Relaxed crystal structures

Hf3ZrN (Cm), relaxed in r2SCAN+rVV10:
{"group": "Cm", "cell": {"a": 10.327, "b": 6.402, "c": 5.639, "beta": 90.05}, "sites": [["Hf", "2a", 0, 0, 0], ["Hf", "2a", 0.2447, 0, 0.6511], ["Hf", "4b", 0.2462, 0.2454, 0.1738], ["Hf", "4b", 0.4955, 0.2498, 0.4797], ["Zr", "2a", 0.4923, 0, 0.9969], ["Zr", "2a", 0.7468, 0, 0.6804], ["N", "2a", 0.1148, 0, 0.3298], ["N", "2a", 0.376, 0, 0.3326]]}

Ti3SiN (Cmcm), relaxed in r2SCAN+rVV10:
{"group": "Cmcm", "cell": {"a": 3.116, "b": 10.345, "c": 8.027}, "sites": [["Ti", "4c", 0, 0.0501, 0.25], ["Ti", "8f", 0, 0.3698, 0.0482], ["Si", "4c", 0, 0.7458, 0.25], ["N", "4a", 0, 0, 0]]}

LiHf4N5 (I4/m), relaxed in r2SCAN+rVV10:
{"group": "I4/m", "cell": {"a": 7.082, "c": 4.453}, "sites": [["Li", "2a", 0, 0, 0], ["Hf", "8h", 0.2048, 0.3957, 0], ["N", "2b", 0, 0, 0.5], ["N", "8h", 0.1002, 0.6942, 0]]}

LiHf4N5 (I4/m), relaxed in r2SCAN:
{"group": "I4/m", "cell": {"a": 7.099, "c": 4.462}, "sites": [["Li", "2a", 0, 0, 0], ["Hf", "8h", 0.2048, 0.3957, 0], ["N", "2b", 0, 0, 0.5], ["N", "8h", 0.1004, 0.6938, 0]]}

Ti3GeN (Cmcm), relaxed in r2SCAN+rVV10:
{"group": "Cmcm", "cell": {"a": 3.166, "b": 10.407, "c": 8.054}, "sites": [["Ti", "4c", 0, 0.0489, 0.25], ["Ti", "8f", 0, 0.3727, 0.0476], ["Ge", "4c", 0, 0.7463, 0.25], ["N", "4a", 0, 0, 0]]}

Zr5C3N2 (R-3m), relaxed in r2SCAN+rVV10:
{"group": "R-3m", "cell": {"a": 3.29, "c": 40.376}, "sites": [["Zr", "3a", 0, 0, 0], ["Zr", "6c", 0, 0, 0.1994], ["Zr", "6c", 0, 0, 0.3996], ["C", "3b", 0, 0, 0.5], ["C", "6c", 0, 0, 0.2989], ["N", "6c", 0, 0, 0.1002]]}

Hf3ZrN (P2/m), relaxed in r2SCAN+rVV10:
{"group": "P2/m", "cell": {"a": 5.629, "b": 3.21, "c": 10.216, "beta": 90.08}, "sites": [["Zr", "2m", 0.3308, 0, 0.1293], ["Hf", "2n", 0.8458, 0.5, 0.1246], ["Hf", "2m", 0.6577, 0, 0.376], ["Hf", "2n", 0.1706, 0.5, 0.374], ["N", "1a", 0, 0, 0], ["N", "1h", 0.5, 0.5, 0.5]]}
